Relaxed structures from a DFT study of these cases:
- bis(ethylcyclopentadienyl)ruthenium adsorbed on a full inhibitor layer of methanesulfonic acid (bound by MeSO3H → CH3SO3* + ½ H2; 5.4 per nm²) on bare Cu(111)
- the reaction [CH3O3S]* + Ru(EtCp)2 → EtCp* + [CH3O3S]Ru(EtCp) (Ru(EtCp)2 = bis(ethylcyclopentadienyl)ruthenium) at a full inhibitor layer of methanesulfonic acid (bound by MeSO3H → CH3SO3* + ½ H2; 5.4 per nm²) on bare Cu(111)
- bis(ethylcyclopentadienyl)ruthenium adsorbed on a full inhibitor layer of methanesulfonic acid (bound by MeSO3H → CH3SO3* + ½ H2; 5.4 per nm²), less one molecule per cell, on bare Cu(111)
- the reaction Ru(EtCp)2 → C14H17Ru* + H* (by C-H scission; Ru(EtCp)2 = bis(ethylcyclopentadienyl)ruthenium) at a full inhibitor layer of methanesulfonic acid (bound by MeSO3H → CH3SO3* + ½ H2; 5.4 per nm²), less one molecule per cell, on bare Cu(111)
- the reaction Ru(EtCp)2 → Ru(EtCp)* + EtCp* (Ru(EtCp)2 = bis(ethylcyclopentadienyl)ruthenium) at a full inhibitor layer of methanesulfonic acid (bound by MeSO3H → CH3SO3* + ½ H2; 5.4 per nm²), less one molecule per cell, on bare Cu(111)

They can include metastable forms and reference structures, such as a clean host or a free molecule. Learned potentials proposed many of the starting structures, and made any amorphous part.

A slab (C22Cu108H42O24RuS8), relaxed in r2SCAN+rVV10 with the first 54 atoms held:
205
Lattice="13.0813 0 0 -6.5407 11.3288 0 0 0 30" pbc="T T F"
Cu 2.907 0 6
Cu 7.267 0 6
Cu 11.628 0 6
Cu 0.727 1.259 6
Cu 5.087 1.259 6
Cu 9.448 1.259 6
Cu -1.454 2.518 6
Cu 2.907 2.518 6
Cu 7.267 2.518 6
Cu 0.727 3.776 6
Cu 5.087 3.776 6
Cu 9.448 3.776 6
Cu -1.454 5.035 6
Cu 2.907 5.035 6
Cu 7.267 5.035 6
Cu -3.634 6.294 6
Cu 0.727 6.294 6
Cu 5.087 6.294 6
Cu -1.454 7.553 6
Cu 2.907 7.553 6
Cu 7.267 7.553 6
Cu -3.634 8.811 6
Cu 0.727 8.811 6
Cu 5.087 8.811 6
Cu -5.814 10.07 6
Cu -1.453 10.07 6
Cu 2.907 10.07 6
Cu 1.454 0 8.056
Cu 5.814 0 8.056
Cu 10.174 0 8.056
Cu -0.727 1.259 8.056
Cu 3.634 1.259 8.056
Cu 7.994 1.259 8.056
Cu 1.454 2.518 8.056
Cu 5.814 2.518 8.056
Cu 10.174 2.518 8.056
Cu -0.727 3.776 8.056
Cu 3.634 3.776 8.056
Cu 7.994 3.776 8.056
Cu -2.907 5.035 8.056
Cu 1.454 5.035 8.056
Cu 5.814 5.035 8.056
Cu -0.727 6.294 8.056
Cu 3.634 6.294 8.056
Cu 7.994 6.294 8.056
Cu -2.907 7.553 8.056
Cu 1.454 7.553 8.056
Cu 5.814 7.553 8.056
Cu -5.087 8.811 8.056
Cu -0.727 8.811 8.056
Cu 3.634 8.811 8.056
Cu -2.907 10.07 8.056
Cu 1.454 10.07 8.056
Cu 5.814 10.07 8.056
Cu 6.532 1.244 10.122
Cu 2.163 1.252 10.078
Cu 10.898 1.261 10.128
Cu 0.002 2.511 10.141
Cu 4.363 2.511 10.112
Cu 8.713 2.497 10.101
Cu -2.175 3.769 10.138
Cu 2.161 3.784 10.107
Cu 6.524 3.756 10.133
Cu 8.706 4.995 10.083
Cu -2.164 6.265 10.068
Cu 6.511 6.259 10.085
Cu 0.012 7.517 10.066
Cu 4.32 7.522 10.095
Cu 8.712 7.529 10.061
Cu -2.201 8.798 10.095
Cu 2.171 8.781 10.113
Cu 6.525 8.804 10.068
Cu -4.387 10.035 10.102
Cu -0.007 10.041 10.114
Cu 4.334 10.075 10.087
Cu -2.168 11.312 10.088
Cu 2.177 11.318 10.122
Cu 6.533 11.317 10.13
Cu 0.001 5.032 10.159
Cu 4.33 5.017 10.15
Cu 2.152 6.27 10.167
Cu 9.458 6.266 12.026
Cu -1.475 7.529 12.012
Cu 7.252 7.526 12.024
Cu 5.077 8.796 12.026
Cu -3.652 11.292 12.039
Cu 5.03 1.265 12.145
Cu 2.898 2.49 12.078
Cu 7.257 2.498 12.145
Cu 9.453 3.77 12.14
Cu 7.32 5.041 12.117
Cu 5.068 6.322 12.129
Cu 0.712 8.736 12.085
Cu -3.661 8.765 12.134
Cu -1.512 10.029 12.13
Cu 2.888 10.029 12.138
Cu 0.714 11.292 12.111
Cu 5.055 11.294 12.124
Cu 0.787 1.22 12.161
Cu 9.446 1.246 12.153
Cu -1.43 2.54 12.165
Cu 0.741 3.772 12.17
Cu 5.089 3.763 12.184
Cu -1.463 5.031 12.173
Cu 2.898 4.992 12.203
Cu 2.892 7.5 12.164
Cu 7.247 10.023 12.165
O -0.295 7.571 13.659
O 8.771 2.517 13.805
O 2.114 4.063 14.038
O 7.14 0.047 14.118
O 11.595 0.076 14.139
O 2.663 7.515 14.139
O -4.04 8.171 14.098
O 2.769 9.939 14.113
O 0.731 1.109 14.248
O 4.946 1.099 14.221
O -1.269 2.497 14.238
O 5.234 4.037 14.226
O 7.371 5.224 14.178
O -1.371 5.465 14.18
O 5.285 6.471 14.174
O 6.983 9.446 14.176
O -1.422 10.009 14.24
S -0.691 1.205 14.646
S 5.966 5.248 14.638
S -0.771 11.276 14.626
S -0.634 6.61 14.738
H -3.753 10.858 14.866
S 2.728 8.742 14.967
S -5.008 8.87 14.988
H 5.075 8.858 15.085
S 8.686 2.445 15.339
H -2.541 7.821 15.3
H 2.743 1.671 15.398
S 2.155 3.919 15.537
H 9.119 4.755 15.527
O 0.527 6.22 15.501
H 4.182 2.713 15.595
H 10.623 3.776 15.561
C -4.127 10.236 15.677
O 9.344 1.265 15.843
O 7.315 2.628 15.77
C 4.276 8.735 15.81
C 3.163 2.529 15.914
C 9.596 3.854 15.909
C -1.699 7.427 15.859
O 1.692 8.79 15.986
O 0.854 3.619 16.097
O 7.625 8.057 16.092
O 2.835 5.059 16.177
H 4.394 7.786 16.329
H -1.11 8.216 16.327
H -3.304 9.826 16.258
H -4.811 10.798 16.307
C 12.33 1.074 16.395
C 5.984 5.307 16.389
C -0.616 11.277 16.373
H 4.257 9.578 16.501
H 12.682 0.073 16.644
H 6.38 0.902 16.636
H -2.029 6.687 16.585
H 0.055 10.452 16.611
H 11.284 1.192 16.676
H 6.503 4.412 16.724
H 4.94 5.313 16.701
H 6.51 6.221 16.661
H -0.113 1.854 16.799
H -1.602 11.157 16.819
H 3.096 2.406 16.996
H 9.544 3.812 16.998
Cu 1.486 6.372 17.21
H -0.751 5.073 17.45
H 2.898 7.603 17.782
H 9.509 5.95 18.07
H 2.527 10.304 18.234
H 0.412 9.041 18.336
C -0.608 4.999 18.518
H 0.746 3.231 18.617
H -1.768 7.64 18.603
C 2.537 7.225 18.748
H 7.807 0.022 18.863
H -4.231 7.363 18.88
C -3.564 6.509 19.007
C 0.178 3.979 19.144
C 1.853 10.457 19.078
H 3.837 5.438 19.158
C 0.948 9.238 19.269
C -2.148 6.961 19.37
C -1.2 5.815 19.54
C 3.166 6.192 19.539
C 1.718 8.015 19.648
Ru 0.979 5.938 19.717
H 9.107 5.859 19.783
H 0.195 9.437 20.038
H 2.45 10.646 19.973
H -2.168 7.535 20.301
C 0.074 4.149 20.554
C -0.771 5.276 20.797
C 2.764 6.357 20.892
C 1.88 7.479 20.958
H 0.551 3.539 21.305
H 3.07 5.74 21.724
H -1.048 5.669 21.765
H 1.402 7.858 21.849

A slab (C14Cu108H30O21S7), relaxed in r2SCAN+rVV10 with the first 54 atoms held:
180
Lattice="13.0813 0 0 -6.5407 11.3288 0 0 0 30" pbc="T T F"
Cu 2.907 0 6
Cu 7.267 0 6
Cu 11.628 0 6
Cu 0.727 1.259 6
Cu 5.087 1.259 6
Cu 9.448 1.259 6
Cu -1.454 2.518 6
Cu 2.907 2.518 6
Cu 7.267 2.518 6
Cu 0.727 3.776 6
Cu 5.087 3.776 6
Cu 9.448 3.776 6
Cu -1.454 5.035 6
Cu 2.907 5.035 6
Cu 7.267 5.035 6
Cu -3.634 6.294 6
Cu 0.727 6.294 6
Cu 5.087 6.294 6
Cu -1.454 7.553 6
Cu 2.907 7.553 6
Cu 7.267 7.553 6
Cu -3.634 8.811 6
Cu 0.727 8.811 6
Cu 5.087 8.811 6
Cu -5.814 10.07 6
Cu -1.453 10.07 6
Cu 2.907 10.07 6
Cu 1.454 0 8.056
Cu 5.814 0 8.056
Cu 10.174 0 8.056
Cu -0.727 1.259 8.056
Cu 3.634 1.259 8.056
Cu 7.994 1.259 8.056
Cu 1.454 2.518 8.056
Cu 5.814 2.518 8.056
Cu 10.174 2.518 8.056
Cu -0.727 3.776 8.056
Cu 3.634 3.776 8.056
Cu 7.994 3.776 8.056
Cu -2.907 5.035 8.056
Cu 1.454 5.035 8.056
Cu 5.814 5.035 8.056
Cu -0.727 6.294 8.056
Cu 3.634 6.294 8.056
Cu 7.994 6.294 8.056
Cu -2.907 7.553 8.056
Cu 1.454 7.553 8.056
Cu 5.814 7.553 8.056
Cu -5.087 8.811 8.056
Cu -0.727 8.811 8.056
Cu 3.634 8.811 8.056
Cu -2.907 10.07 8.056
Cu 1.454 10.07 8.056
Cu 5.814 10.07 8.056
Cu 13.066 0.006 10.101
Cu 6.53 1.234 10.136
Cu 10.893 1.243 10.143
Cu 2.173 1.254 10.079
Cu 0.002 2.533 10.143
Cu 4.36 2.494 10.096
Cu 8.709 2.479 10.103
Cu 10.888 3.739 10.111
Cu 2.155 3.787 10.093
Cu 6.541 3.756 10.118
Cu -0.02 5.043 10.113
Cu 4.346 5.025 10.118
Cu 8.713 4.991 10.083
Cu -2.184 6.277 10.05
Cu 6.527 6.286 10.136
Cu 0.004 7.515 10.074
Cu 4.321 7.511 10.121
Cu 8.685 7.551 10.089
Cu -2.187 8.798 10.09
Cu 2.175 8.768 10.125
Cu 6.533 8.794 10.091
Cu 0.006 10.036 10.124
Cu -4.369 10.069 10.063
Cu 4.338 10.061 10.092
Cu -2.166 11.307 10.108
Cu 2.177 11.308 10.137
Cu 2.149 6.27 10.171
Cu 9.42 6.3 12.021
Cu -1.495 7.524 12.036
Cu 5.09 8.777 12.049
Cu 2.911 0.008 12.063
Cu 0.786 1.268 12.113
Cu 2.877 2.535 12.096
Cu 5.102 3.75 12.118
Cu 9.417 3.738 12.141
Cu -1.577 4.99 12.063
Cu 7.31 5.031 12.113
Cu 0.713 8.696 12.1
Cu -3.639 8.796 12.076
Cu -1.47 10.018 12.132
Cu 2.89 10.006 12.144
Cu 7.26 10.072 12.066
Cu 0.724 11.284 12.145
Cu 5.07 11.26 12.139
Cu 9.453 1.224 12.182
Cu 5.024 1.282 12.175
Cu -1.426 2.509 12.175
Cu 7.248 2.486 12.155
Cu 0.729 3.879 12.151
Cu 2.956 4.966 12.183
Cu 5.077 6.278 12.176
Cu 2.905 7.476 12.204
Cu 7.254 7.57 12.208
O -0.271 7.426 13.707
O 8.834 2.476 13.82
O 0.894 5.254 13.799
O -4.239 9.774 13.847
O 0.87 1.003 14.143
O -1.515 5.373 14.069
O 2.86 9.913 14.105
O 7.124 0.058 14.158
O 4.894 1.045 14.233
O -1.145 2.352 14.224
Cu 3.638 3.421 14.204
O 7.476 5.218 14.168
O 5.211 6.19 14.245
O 2.664 7.492 14.2
O -1.385 9.954 14.205
O 5.247 11.23 14.182
S -0.226 6.061 14.292
O 7.215 8.047 14.298
O 5.553 3.795 14.497
S -0.522 1.071 14.631
H -3.26 7.176 14.615
S -0.796 11.237 14.644
S 6.118 5.143 14.733
H 1.306 3.25 14.942
S -4.838 8.908 14.913
S 2.742 8.748 15.001
H 5.09 8.596 15.206
S 8.85 2.344 15.363
C -3.524 7.846 15.436
C 2.208 3.263 15.536
H 9.292 4.651 15.526
H 10.789 3.675 15.553
H -2.674 8.478 15.69
O 9.565 1.16 15.762
H 2.566 1.079 15.924
O 7.519 2.508 15.9
C 9.77 3.754 15.914
C 4.257 8.694 15.899
C -0.105 6.273 16.028
O 1.669 8.85 15.964
H 2.401 5.445 16.078
O -5.293 9.647 16.06
C 2.707 2.098 16.25
H 0.714 6.962 16.231
C 2.605 4.415 16.329
H -1.05 6.71 16.345
H -3.877 7.278 16.295
C -0.484 1.034 16.381
C -0.725 11.211 16.391
H 0.056 5.295 16.477
C 6.28 5.381 16.457
H 4.323 9.63 16.452
H 6.702 6.375 16.603
H 4.213 7.84 16.573
H 0.011 0.106 16.66
H 6.238 0.838 16.695
H 11.56 1.07 16.707
H 0.095 1.893 16.719
H -0.068 10.384 16.658
H 6.92 4.584 16.833
H -1.74 11.079 16.762
H 5.281 5.308 16.878
H 9.727 3.725 17.003
C 3.343 2.532 17.389
C 3.263 3.968 17.459
H 3.832 1.907 18.127
H 3.675 5.853 18.362
C 3.693 4.791 18.631
H 4.725 4.551 18.917
H 1.758 4.827 19.61
C 2.792 4.571 19.85
H 2.81 3.525 20.159
H 3.112 5.183 20.695

A molecule (C8H12O3RuS), relaxed in r2SCAN+rVV10:
25
C8H12O3RuS
C 2.181 1.346 -2.21
S 0.995 0.125 -2.691
O 1.283 -0.276 -4.029
O 1.064 -0.957 -1.651
O -0.356 0.738 -2.462
H 1.973 1.662 -1.191
H 2.093 2.181 -2.902
H 3.168 0.895 -2.286
Ru -0.787 -0.43 -0.73
C -1.086 -1.535 1.053
C -0.992 -0.129 1.327
C 0.014 0.556 2.192
C 1.378 -0.123 2.209
C -2.078 0.521 0.628
C -2.801 -0.464 -0.099
C -2.171 -1.736 0.151
H -0.408 -2.298 1.403
H 0.112 1.591 1.85
H -0.385 0.611 3.213
H 1.768 -0.231 1.194
H 1.321 -1.119 2.65
H 2.091 0.457 2.795
H -2.269 1.584 0.624
H -3.644 -0.29 -0.75
H -2.461 -2.678 -0.29

A slab (C21Cu108H39O21RuS7), relaxed in r2SCAN+rVV10 with the first 54 atoms held:
197
Lattice="13.0813 0 0 -6.5407 11.3288 0 0 0 30" pbc="T T F"
Cu 2.907 0 6
Cu 7.267 0 6
Cu 11.628 0 6
Cu 0.727 1.259 6
Cu 5.087 1.259 6
Cu 9.448 1.259 6
Cu -1.454 2.518 6
Cu 2.907 2.518 6
Cu 7.267 2.518 6
Cu 0.727 3.776 6
Cu 5.087 3.776 6
Cu 9.448 3.776 6
Cu -1.454 5.035 6
Cu 2.907 5.035 6
Cu 7.267 5.035 6
Cu -3.634 6.294 6
Cu 0.727 6.294 6
Cu 5.087 6.294 6
Cu -1.454 7.553 6
Cu 2.907 7.553 6
Cu 7.267 7.553 6
Cu -3.634 8.811 6
Cu 0.727 8.811 6
Cu 5.087 8.811 6
Cu -5.814 10.07 6
Cu -1.453 10.07 6
Cu 2.907 10.07 6
Cu 1.454 0 8.056
Cu 5.814 0 8.056
Cu 10.174 0 8.056
Cu -0.727 1.259 8.056
Cu 3.634 1.259 8.056
Cu 7.994 1.259 8.056
Cu 1.454 2.518 8.056
Cu 5.814 2.518 8.056
Cu 10.174 2.518 8.056
Cu -0.727 3.776 8.056
Cu 3.634 3.776 8.056
Cu 7.994 3.776 8.056
Cu -2.907 5.035 8.056
Cu 1.454 5.035 8.056
Cu 5.814 5.035 8.056
Cu -0.727 6.294 8.056
Cu 3.634 6.294 8.056
Cu 7.994 6.294 8.056
Cu -2.907 7.553 8.056
Cu 1.454 7.553 8.056
Cu 5.814 7.553 8.056
Cu -5.087 8.811 8.056
Cu -0.727 8.811 8.056
Cu 3.634 8.811 8.056
Cu -2.907 10.07 8.056
Cu 1.454 10.07 8.056
Cu 5.814 10.07 8.056
Cu 2.168 1.25 10.121
Cu 6.516 1.243 10.108
Cu 10.914 1.247 10.106
Cu -0.009 2.503 10.139
Cu 4.347 2.513 10.123
Cu 8.704 2.491 10.076
Cu -2.171 3.762 10.111
Cu 2.166 3.764 10.107
Cu 6.531 3.761 10.124
Cu -0.011 5.009 10.144
Cu 4.344 5.019 10.143
Cu 8.71 5.019 10.075
Cu -2.162 6.276 10.105
Cu 2.167 6.27 10.136
Cu 6.524 6.256 10.106
Cu -4.36 7.55 10.083
Cu -0.009 7.526 10.098
Cu 4.345 7.51 10.094
Cu -2.19 8.791 10.082
Cu 2.192 8.784 10.107
Cu 6.528 8.799 10.076
Cu -4.39 10.058 10.099
Cu 0.009 10.075 10.085
Cu 4.324 10.067 10.108
Cu -2.205 11.321 10.074
Cu 2.168 11.298 10.12
Cu 6.526 11.303 10.131
Cu 5.064 8.779 12.036
Cu -1.43 10.066 12.035
Cu 0.737 1.208 12.13
Cu 5.028 1.228 12.116
Cu 9.443 1.257 12.07
Cu 7.284 2.479 12.125
Cu 5.11 3.748 12.147
Cu 9.426 3.737 12.068
Cu 0.701 6.295 12.14
Cu 9.439 6.291 12.059
Cu 2.899 7.528 12.146
Cu 7.276 7.523 12.065
Cu -1.482 7.596 12.146
Cu -3.638 8.779 12.107
Cu 0.701 8.818 12.06
Cu -3.657 11.277 12.11
Cu 5.026 11.268 12.147
Cu 2.891 2.483 12.15
Cu 11.585 2.522 12.181
Cu 0.698 3.76 12.174
Cu -1.529 5.009 12.185
Cu 2.912 5.016 12.174
Cu 7.352 5.009 12.158
Cu 5.108 6.308 12.169
Cu 7.211 9.998 12.166
Cu 2.866 10.052 12.213
Cu 0.716 11.316 12.171
O 2.212 3.763 13.743
O -3.435 9.784 13.943
O 7.292 0.914 14.047
O 4.86 0.991 14.085
O 0.648 1.191 14.132
O 0.509 6.245 14.133
O 2.931 7.537 14.102
O 11.61 2.406 14.246
O 5.214 3.911 14.16
O 5.463 6.344 14.231
O -1.46 7.672 14.237
O 7.253 9.483 14.189
O 2.569 9.938 14.21
O 5.064 11.309 14.185
O 7.436 4.915 14.279
O -1.727 5.252 14.267
S 12.335 1.183 14.635
S 6.014 5.047 14.661
S -0.861 6.381 14.655
H 8.802 7.195 14.781
H -0.516 9.833 14.784
S 6.081 0.856 14.928
S -4.543 9.551 14.925
S 2.779 8.697 15.008
H 5.129 8.937 15.076
S 2.107 3.899 15.298
H 2.499 1.577 15.518
C -4.299 7.931 15.586
C -0.563 10.561 15.593
H 3.988 2.561 15.708
O 0.718 3.796 15.682
O 2.825 5.067 15.737
C 4.339 8.843 15.818
C 2.931 2.482 15.937
O 6.144 1.794 16.016
O 1.775 8.523 16.028
O -4.516 10.476 16.027
H 8.396 3.036 16.121
H 10.128 3.237 16.063
H -3.358 7.936 16.13
H -1.532 10.497 16.088
H 8.62 0.354 16.332
H 7.945 7.744 16.258
H 0.259 10.407 16.289
C -0.632 1.095 16.375
C 5.914 4.979 16.407
C -0.722 6.416 16.4
H 4.459 7.933 16.403
H 4.305 9.725 16.456
H 0.031 0.258 16.594
H -0.065 7.251 16.639
H -0.204 2.037 16.709
H 6.331 4.018 16.704
H 4.855 5.057 16.655
H -0.271 5.468 16.688
H 11.449 0.942 16.772
C 9.276 3.18 16.753
H 9.021 5.32 16.826
H 6.492 5.805 16.814
H -1.719 6.53 16.82
H 2.768 2.518 17.015
C 9.083 0.637 17.266
C 9.176 4.491 17.52
C 9.437 1.977 17.627
H 10.089 4.693 18.084
H 8.347 4.467 18.234
H 5.401 0.319 18.255
H 2.829 10.01 18.318
C 2.969 11.081 18.305
H 5.815 2.945 18.561
C 10.092 1.908 18.902
C 5.917 0.778 19.082
Ru 8.065 1.147 19.132
C 6.143 2.178 19.243
C 10.141 0.541 19.318
H 10.493 2.745 19.452
C 6.484 0.11 20.209
H 10.577 0.172 20.234
H -0.062 10.374 20.387
C 6.854 2.37 20.466
H 7.17 3.317 20.877
C 7.076 1.09 21.071
C 7.709 0.84 22.4
H 1.68 11.202 22.381
H 8.477 1.597 22.58
H 5.929 0.087 23.391
C 6.685 0.86 23.537
H 6.171 1.822 23.578
H 7.165 0.689 24.502

A slab (C21Cu108H39O21RuS7), relaxed in r2SCAN+rVV10 with the first 54 atoms held:
197
Lattice="13.0813 0 0 -6.5407 11.3288 0 0 0 30" pbc="T T F"
Cu 2.907 0 6
Cu 7.267 0 6
Cu 11.628 0 6
Cu 0.727 1.259 6
Cu 5.087 1.259 6
Cu 9.448 1.259 6
Cu -1.454 2.518 6
Cu 2.907 2.518 6
Cu 7.267 2.518 6
Cu 0.727 3.776 6
Cu 5.087 3.776 6
Cu 9.448 3.776 6
Cu -1.454 5.035 6
Cu 2.907 5.035 6
Cu 7.267 5.035 6
Cu -3.634 6.294 6
Cu 0.727 6.294 6
Cu 5.087 6.294 6
Cu -1.454 7.553 6
Cu 2.907 7.553 6
Cu 7.267 7.553 6
Cu -3.634 8.811 6
Cu 0.727 8.811 6
Cu 5.087 8.811 6
Cu -5.814 10.07 6
Cu -1.453 10.07 6
Cu 2.907 10.07 6
Cu 1.454 0 8.056
Cu 5.814 0 8.056
Cu 10.174 0 8.056
Cu -0.727 1.259 8.056
Cu 3.634 1.259 8.056
Cu 7.994 1.259 8.056
Cu 1.454 2.518 8.056
Cu 5.814 2.518 8.056
Cu 10.174 2.518 8.056
Cu -0.727 3.776 8.056
Cu 3.634 3.776 8.056
Cu 7.994 3.776 8.056
Cu -2.907 5.035 8.056
Cu 1.454 5.035 8.056
Cu 5.814 5.035 8.056
Cu -0.727 6.294 8.056
Cu 3.634 6.294 8.056
Cu 7.994 6.294 8.056
Cu -2.907 7.553 8.056
Cu 1.454 7.553 8.056
Cu 5.814 7.553 8.056
Cu -5.087 8.811 8.056
Cu -0.727 8.811 8.056
Cu 3.634 8.811 8.056
Cu -2.907 10.07 8.056
Cu 1.454 10.07 8.056
Cu 5.814 10.07 8.056
Cu 6.516 1.244 10.107
Cu 10.915 1.248 10.106
Cu 2.168 1.25 10.122
Cu -0.008 2.504 10.139
Cu 4.347 2.515 10.123
Cu 8.705 2.492 10.076
Cu -2.171 3.763 10.111
Cu 2.166 3.765 10.107
Cu 6.531 3.761 10.124
Cu -0.011 5.01 10.144
Cu 4.343 5.02 10.142
Cu 8.71 5.02 10.075
Cu -2.162 6.277 10.105
Cu 2.167 6.271 10.137
Cu 6.524 6.257 10.106
Cu -0.009 7.527 10.098
Cu 4.345 7.511 10.094
Cu -4.36 7.55 10.083
Cu -2.19 8.792 10.082
Cu 2.192 8.785 10.107
Cu 6.527 8.8 10.076
Cu -4.39 10.059 10.099
Cu 0.008 10.076 10.084
Cu 4.324 10.068 10.109
Cu -2.206 11.322 10.075
Cu 2.169 11.299 10.119
Cu 6.526 11.304 10.131
Cu 5.063 8.78 12.037
Cu -1.43 10.067 12.034
Cu 0.736 1.209 12.131
Cu 5.027 1.23 12.115
Cu 9.443 1.258 12.069
Cu 2.89 2.485 12.15
Cu 7.284 2.479 12.124
Cu 9.426 3.738 12.067
Cu 5.109 3.751 12.146
Cu 0.7 6.297 12.14
Cu 9.438 6.292 12.06
Cu 2.899 7.529 12.147
Cu 7.275 7.524 12.065
Cu -1.483 7.598 12.145
Cu -3.64 8.78 12.107
Cu 0.701 8.819 12.06
Cu -3.657 11.278 12.113
Cu 5.026 11.27 12.148
Cu 11.585 2.524 12.18
Cu 0.698 3.761 12.174
Cu -1.529 5.011 12.186
Cu 2.911 5.017 12.174
Cu 7.351 5.009 12.159
Cu 5.108 6.31 12.168
Cu 7.209 9.998 12.168
Cu 2.866 10.054 12.212
Cu 0.714 11.315 12.167
O 2.208 3.767 13.744
O -3.434 9.799 13.939
O 7.296 0.913 14.038
O 4.865 1.002 14.085
O 0.647 1.194 14.133
O 0.51 6.25 14.133
O 2.933 7.545 14.103
O 11.61 2.41 14.245
O 5.203 3.926 14.158
O 5.469 6.356 14.23
O -1.455 7.682 14.237
O 7.255 9.496 14.194
O 2.567 9.945 14.209
O 5.062 11.314 14.185
O 7.432 4.914 14.281
O -1.728 5.262 14.267
S 12.334 1.187 14.635
S 6.01 5.055 14.662
S -0.859 6.389 14.655
H 8.802 7.209 14.779
H -0.541 9.851 14.82
S 6.088 0.876 14.924
S -4.539 9.564 14.925
S 2.775 8.704 15.009
H 5.123 8.955 15.088
S 2.104 3.905 15.298
H 2.5 1.585 15.524
C -4.292 7.944 15.584
C -0.562 10.592 15.619
H 3.988 2.572 15.706
O 0.716 3.8 15.684
O 2.819 5.076 15.735
C 4.33 8.854 15.826
C 2.932 2.492 15.939
O 6.164 1.833 15.994
O 1.766 8.531 16.024
O -4.507 10.489 16.027
H 8.417 3.049 16.118
H 10.15 3.241 16.067
H -3.346 7.948 16.12
H -1.522 10.551 16.135
H 7.958 7.758 16.263
H 0.27 10.438 16.302
H 8.609 0.374 16.358
C -0.634 1.098 16.375
C 5.907 4.987 16.408
C -0.72 6.424 16.4
H 4.452 7.941 16.408
H 4.289 9.732 16.468
H 0.027 0.26 16.595
H -0.064 7.261 16.639
H -0.205 2.04 16.71
H 6.303 4.018 16.705
H 4.849 5.085 16.653
H -0.267 5.478 16.688
H 11.446 0.945 16.772
C 9.294 3.194 16.753
H 9.056 5.336 16.801
H 6.5 5.803 16.815
H -1.716 6.537 16.82
H 2.773 2.531 17.017
C 9.077 0.659 17.289
C 9.195 4.513 17.506
C 9.446 1.998 17.638
H 10.101 4.714 18.083
H 5.367 0.728 18.162
H 8.355 4.503 18.206
C 2.964 11.107 18.33
H 2.818 10.037 18.351
H 6.002 3.251 18.818
C 10.113 1.932 18.906
C 5.902 1.029 19.047
Ru 8.077 1.196 19.159
C 10.15 0.567 19.332
C 6.252 2.369 19.387
H 10.538 2.769 19.44
C 6.385 0.176 20.083
H -0.265 10.433 20.125
H 10.594 0.199 20.244
C 6.958 2.357 20.633
H 7.676 4.347 20.655
C 7.033 0.992 21.06
C 7.433 3.564 21.379
H 9.461 2.891 21.707
H 7.497 0.637 21.966
H 6.604 3.954 21.983
C 8.632 3.305 22.283
H 8.966 4.226 22.761
H 8.387 2.594 23.073
